Crystal record: Rb2Ra2S3 (C2/m)

This crystal was modelled from Rb2Ra2O3 (C2/m; itself a constructed crystal) by replacing O by S.

The DFT code relaxed the cell in HSE06, with the DFT code's soft PAW datasets, plane waves to 540 eV, Gaussian smearing of 0.02 eV, and energies, forces and stresses corrected to twice the k-points along each axis by r2SCAN's change. A copy was also relaxed with r2SCAN and the machine-learned potential PET-MAD-S 1.6.

Computing times, on virtual CPUs of a shared AMD EPYC server
Method | k-points | One run
HSE06 | 5×5×3 | 77 s on 4 CPUs
r2SCAN | 7×7×4 | 2.2 min on 1 CPU
r2SCAN+D4 | 7×7×4 | 89 s on 1 CPU
r2SCANh | 4×4×3 | 94 s on 2 CPUs
PET-MAD-S 1.6 | n/a | under 1 s on 1 CPU
One run is the wall time to compute the 7-atom cell from scratch, at fixed geometry with those k-points, plus any analysis of its bands, orbitals and charges, which differs between methods. Semilocal runs correct the energies, forces and stresses of HSE06 and r2SCANh for a coarse k-mesh, and a single run's time leaves them out.

Spin-orbit coupling is left out of the properties listed below, though the crystal holds Ra. The formation energy's elemental references include the S8 molecule.

data_Rb2Ra2S3
_symmetry_space_group_name_H-M 'C2/m'
_symmetry_Int_Tables_number 12
_cell_length_a 15.855
_cell_length_b 4.677
_cell_length_c 8.426
_cell_angle_alpha 90
_cell_angle_beta 103.88
_cell_angle_gamma 90
loop_
_atom_site_label
_atom_site_fract_x
_atom_site_fract_y
_atom_site_fract_z
S1 0 0 0
S2 0.2245 0 0.7601
Rb1 0.1559 0 0.356
Ra1 0.3721 0 0.0869

Rb has 4 S at 3.30 to 3.40 Å; Ra has 5 S at 3.16 to 3.29 Å.

Band gap (eV): HSE06 gives 2.52, r2SCAN gives 1.99
Formation energy (eV/atom): HSE06 gives −1.620, r2SCAN gives −1.750
Volume per atom (Å³): HSE06 gives 43.33, r2SCAN gives 43.59, PET-MAD-S 1.6 gives 42.32
Bulk modulus (GPa): PET-MAD-S 1.6 gives 23
Harmonic-mean electron mass (m_e): r2SCAN gives 0.429
Shear modulus (GPa): PET-MAD-S 1.6 gives 11

In HSE06 the gap is indirect.

At 0 K, HSE06 finds no imaginary vibration at the zone centre.